Relaxed crystal structures

AlSn2Bi (R-3m), relaxed in r2SCAN+rVV10:
{"group": "R-3m", "cell": {"a": 4.282, "c": 20.435}, "sites": [["Al", "3a", 0, 0, 0], ["Sn", "6c", 0, 0, 0.2621], ["Bi", "3b", 0, 0, 0.5]]}

AlSn2Bi (R3m), relaxed in r2SCAN+rVV10:
{"group": "R3m", "cell": {"a": 4.563, "c": 22.332}, "sites": [["Al", "3a", 0, 0, 0], ["Sn", "3a", 0, 0, 0.12], ["Sn", "3a", 0, 0, 0.497], ["Bi", "3a", 0, 0, 0.6275]]}

AlSn2Bi (P3m1), relaxed in r2SCAN+rVV10:
{"group": "P3m1", "cell": {"a": 4.558, "c": 133.77}, "sites": [["Bi", "1a", 0, 0, 0], ["Al", "1b", "1/3", "2/3", 0.0065], ["Bi", "1b", "1/3", "2/3", 0.027], ["Al", "1c", "2/3", "1/3", 0.0336], ["Bi", "1c", "2/3", "1/3", 0.0541], ["Al", "1a", 0, 0, 0.0607], ["Bi", "1a", 0, 0, 0.0812], ["Al", "1b", "1/3", "2/3", 0.0878], ["Bi", "1b", "1/3", "2/3", 0.1083], ["Al", "1c", "2/3", "1/3", 0.1149], ["Bi", "1c", "2/3", "1/3", 0.1354], ["Al", "1a", 0, 0, 0.142], ["Bi", "1a", 0, 0, 0.1626], ["Al", "1b", "1/3", "2/3", 0.1692], ["Bi", "1b", "1/3", "2/3", 0.1897], ["Al", "1c", "2/3", "1/3", 0.1963], ["Bi", "1c", "2/3", "1/3", 0.2168], ["Al", "1a", 0, 0, 0.2234], ["Bi", "1a", 0, 0, 0.2439], ["Al", "1b", "1/3", "2/3", 0.2505], ["Bi", "1b", "1/3", "2/3", 0.2711], ["Al", "1c", "2/3", "1/3", 0.2776], ["Bi", "1c", "2/3", "1/3", 0.2982], ["Al", "1a", 0, 0, 0.3048], ["Bi", "1a", 0, 0, 0.3253], ["Al", "1b", "1/3", "2/3", 0.3319], ["Bi", "1b", "1/3", "2/3", 0.3524], ["Al", "1c", "2/3", "1/3", 0.359], ["Bi", "1c", "2/3", "1/3", 0.3796], ["Al", "1a", 0, 0, 0.3861], ["Bi", "1a", 0, 0, 0.4067], ["Al", "1b", "1/3", "2/3", 0.4133], ["Bi", "1b", "1/3", "2/3", 0.4338], ["Al", "1c", "2/3", "1/3", 0.4404], ["Bi", "1c", "2/3", "1/3", 0.4609], ["Al", "1a", 0, 0, 0.4676], ["Sn", "1a", 0, 0, 0.4876], ["Sn", "1b", "1/3", "2/3", 0.4952], ["Sn", "1b", "1/3", "2/3", 0.5163], ["Sn", "1c", "2/3", "1/3", 0.5237], ["Sn", "1c", "2/3", "1/3", 0.5448], ["Sn", "1a", 0, 0, 0.5522], ["Sn", "1a", 0, 0, 0.5733], ["Sn", "1b", "1/3", "2/3", 0.5806], ["Sn", "1b", "1/3", "2/3", 0.6017], ["Sn", "1c", "2/3", "1/3", 0.609], ["Sn", "1c", "2/3", "1/3", 0.6301], ["Sn", "1a", 0, 0, 0.6374], ["Sn", "1a", 0, 0, 0.6585], ["Sn", "1b", "1/3", "2/3", 0.6658], ["Sn", "1b", "1/3", "2/3", 0.6869], ["Sn", "1c", "2/3", "1/3", 0.6942], ["Sn", "1c", "2/3", "1/3", 0.7153], ["Sn", "1a", 0, 0, 0.7226], ["Sn", "1a", 0, 0, 0.7437], ["Sn", "1b", "1/3", "2/3", 0.751], ["Sn", "1b", "1/3", "2/3", 0.7721], ["Sn", "1c", "2/3", "1/3", 0.7794], ["Sn", "1c", "2/3", "1/3", 0.8005], ["Sn", "1a", 0, 0, 0.8078], ["Sn", "1a", 0, 0, 0.8289], ["Sn", "1b", "1/3", "2/3", 0.8362], ["Sn", "1b", "1/3", "2/3", 0.8573], ["Sn", "1c", "2/3", "1/3", 0.8646], ["Sn", "1c", "2/3", "1/3", 0.8857], ["Sn", "1a", 0, 0, 0.893], ["Sn", "1a", 0, 0, 0.9141], ["Sn", "1b", "1/3", "2/3", 0.9214], ["Sn", "1b", "1/3", "2/3", 0.9425], ["Sn", "1c", "2/3", "1/3", 0.9498], ["Sn", "1c", "2/3", "1/3", 0.971], ["Sn", "1a", 0, 0, 0.9781]]}

AlSn2Bi (P-3), relaxed in r2SCAN+rVV10:
{"group": "P-3", "cell": {"a": 4.654, "c": 131.297}, "sites": [["Al", "6g", 0.667, 0.0004, 0.0092], ["Al", "2c", 0, 0, 0.0272], ["Al", "2d", "1/3", "2/3", 0.0271], ["Al", "2d", "2/3", "1/3", 0.0277], ["Al", "6g", 0.3324, 0.0006, 0.0458], ["Al", "2d", "2/3", "1/3", 0.0639], ["Sn", "2c", 0, 0, 0.0686], ["Sn", "2c", 0, 0, 0.0905], ["Sn", "2d", "1/3", "2/3", 0.0976], ["Sn", "2d", "1/3", "2/3", 0.1192], ["Sn", "2d", "2/3", "1/3", 0.1263], ["Sn", "2d", "2/3", "1/3", 0.1478], ["Sn", "2c", 0, 0, 0.1549], ["Sn", "2c", 0, 0, 0.1764], ["Sn", "2d", "1/3", "2/3", 0.1835], ["Sn", "2d", "1/3", "2/3", 0.2051], ["Sn", "2d", "2/3", "1/3", 0.2121], ["Sn", "2d", "2/3", "1/3", 0.2337], ["Sn", "2c", 0, 0, 0.2407], ["Sn", "2c", 0, 0, 0.2623], ["Sn", "2d", "1/3", "2/3", 0.2693], ["Sn", "2d", "1/3", "2/3", 0.2909], ["Sn", "2d", "2/3", "1/3", 0.2979], ["Sn", "2d", "2/3", "1/3", 0.3195], ["Sn", "2c", 0, 0, 0.3265], ["Sn", "2c", 0, 0, 0.348], ["Bi", "2d", "1/3", "2/3", 0.3578], ["Bi", "2d", "2/3", "1/3", 0.3761], ["Bi", "2c", 0, 0, 0.3879], ["Bi", "2d", "1/3", "2/3", 0.4057], ["Bi", "2d", "2/3", "1/3", 0.4176], ["Bi", "2c", 0, 0, 0.4352], ["Bi", "2d", "1/3", "2/3", 0.447], ["Bi", "2d", "2/3", "1/3", 0.4646], ["Bi", "2c", 0, 0, 0.4765], ["Bi", "2d", "1/3", "2/3", 0.4941]]}

AlSn2Bi (Pmn21), relaxed in r2SCAN+rVV10:
{"group": "Pmn2_1", "cell": {"a": 4.557, "b": 91.065, "c": 6.438}, "sites": [["Al", "2a", 0, 0.0122, 0.0048], ["Bi", "2a", 0, 0.0366, 0.7512], ["Al", "2a", 0, 0.061, 0.0048], ["Bi", "2a", 0, 0.0854, 0.7511], ["Al", "2a", 0, 0.1098, 0.0047], ["Bi", "2a", 0, 0.1342, 0.7509], ["Al", "2a", 0, 0.1586, 0.0045], ["Bi", "2a", 0, 0.183, 0.7506], ["Al", "2a", 0, 0.2072, 0.0077], ["Bi", "2a", 0, 0.2311, 0.7438], ["Sn", "2a", 0, 0.2574, 0.0037], ["Sn", "2a", 0, 0.2825, 0.7467], ["Sn", "2a", 0, 0.3081, -0.0052], ["Sn", "2a", 0, 0.3336, 0.7485], ["Sn", "2a", 0, 0.3592, -0.0054], ["Sn", "2a", 0, 0.3848, 0.7484], ["Sn", "2a", 0, 0.4104, -0.0054], ["Sn", "2a", 0, 0.436, 0.7484], ["Sn", "2a", 0, 0.4616, -0.0054], ["Sn", "2a", 0, 0.4872, 0.7484], ["Sn", "2a", 0, 0.5128, -0.0054], ["Sn", "2a", 0, 0.5384, 0.7484], ["Sn", "2a", 0, 0.564, -0.0054], ["Sn", "2a", 0, 0.5896, 0.7485], ["Sn", "2a", 0, 0.6152, -0.0054], ["Sn", "2a", 0, 0.6408, 0.7486], ["Sn", "2a", 0, 0.6664, -0.0054], ["Sn", "2a", 0, 0.692, 0.7489], ["Sn", "2a", 0, 0.7177, -0.0081], ["Sn", "2a", 0, 0.744, 0.7591], ["Al", "2a", 0, 0.7678, 0], ["Bi", "2a", 0, 0.7925, 0.7523], ["Al", "2a", 0, 0.817, 0.0045], ["Bi", "2a", 0, 0.8414, 0.7509], ["Al", "2a", 0, 0.8658, 0.0045], ["Bi", "2a", 0, 0.8902, 0.751], ["Al", "2a", 0, 0.9146, 0.0047], ["Bi", "2a", 0, 0.939, 0.7512], ["Al", "2a", 0, 0.9634, 0.0048], ["Bi", "2a", 0, 0.9878, 0.7512]]}

AlSn2Bi (Pmm2), relaxed in r2SCAN+rVV10:
{"group": "Pmm2", "cell": {"a": 4.591, "b": 4.593, "c": 6.388}, "sites": [["Al", "1a", 0, 0, 0], ["Bi", "1c", 0.5, 0, 0.2452], ["Sn", "1d", 0.5, 0.5, 0.5295], ["Sn", "1b", 0, 0.5, 0.7867]]}

AlSn2Bi (R-3m), relaxed in r2SCAN+rVV10:
{"group": "R-3m", "cell": {"a": 4.542, "c": 43.693}, "sites": [["Al", "6c", 0, 0, 0.032], ["Sn", "6c", 0, 0, 0.3741], ["Sn", "6c", 0, 0, 0.4394], ["Bi", "6c", 0, 0, 0.8042]]}

AlSn2Bi (Pmm2), relaxed in r2SCAN+rVV10:
{"group": "Pmm2", "cell": {"a": 5.889, "b": 5.599, "c": 3.223}, "sites": [["Al", "1a", 0, 0, 0], ["Bi", "1c", 0.5, 0, 0.1489], ["Sn", "1d", 0.5, 0.5, 0.5541], ["Sn", "1b", 0, 0.5, 0.7024]]}

AlSn2Bi (P3m1), relaxed in r2SCAN+rVV10:
{"group": "P3m1", "cell": {"a": 4.549, "c": 7.488}, "sites": [["Al", "1b", "1/3", "2/3", 0], ["Sn", "1b", "1/3", "2/3", 0.3597], ["Sn", "1c", "2/3", "1/3", 0.4915], ["Bi", "1c", "2/3", "1/3", 0.8814]]}

AlSn2Bi (P-1), relaxed in r2SCAN+rVV10:
{"group": "P-1", "cell": {"a": 4.631, "b": 6.438, "c": 43.608, "alpha": 91.99, "beta": 90.43, "gamma": 105.07}, "sites": [["Al", "2i", 0.0002, 0.2606, 0.0435], ["Al", "2i", 0.1321, 0.1577, 0.9309], ["Al", "2i", 0.1406, 0.6802, 0.0193], ["Al", "2i", 0.2845, 0.1075, 0.9927], ["Al", "2i", 0.4273, 0.5297, 0.9691], ["Al", "2i", 0.427, 0.0532, 0.0538], ["Sn", "2i", 0.0354, 0.324, 0.1818], ["Sn", "2i", 0.0831, 0.3046, 0.7739], ["Sn", "2i", 0.1372, 0.95, 0.1354], ["Sn", "2i", 0.1946, 0.9336, 0.7297], ["Sn", "2i", 0.2088, 0.8844, 0.5154], ["Sn", "2i", 0.254, 0.7849, 0.8908], ["Sn", "2i", 0.2877, 0.6832, 0.2846], ["Sn", "2i", 0.3043, 0.5069, 0.4719], ["Sn", "2i", 0.2932, 0.5977, 0.0895], ["Sn", "2i", 0.3824, 0.4244, 0.8475], ["Sn", "2i", 0.3908, 0.3107, 0.2408], ["Sn", "2i", 0.5034, 0.9435, 0.1966], ["Bi", "2i", 0.031, 0.3923, 0.3844], ["Bi", "2i", 0.0971, 0.2558, 0.5631], ["Bi", "2i", 0.1613, 0.0333, 0.3332], ["Bi", "2i", 0.3017, 0.5557, 0.6809], ["Bi", "2i", 0.4385, 0.1574, 0.4233], ["Bi", "2i", 0.4316, 0.2005, 0.6285]]}
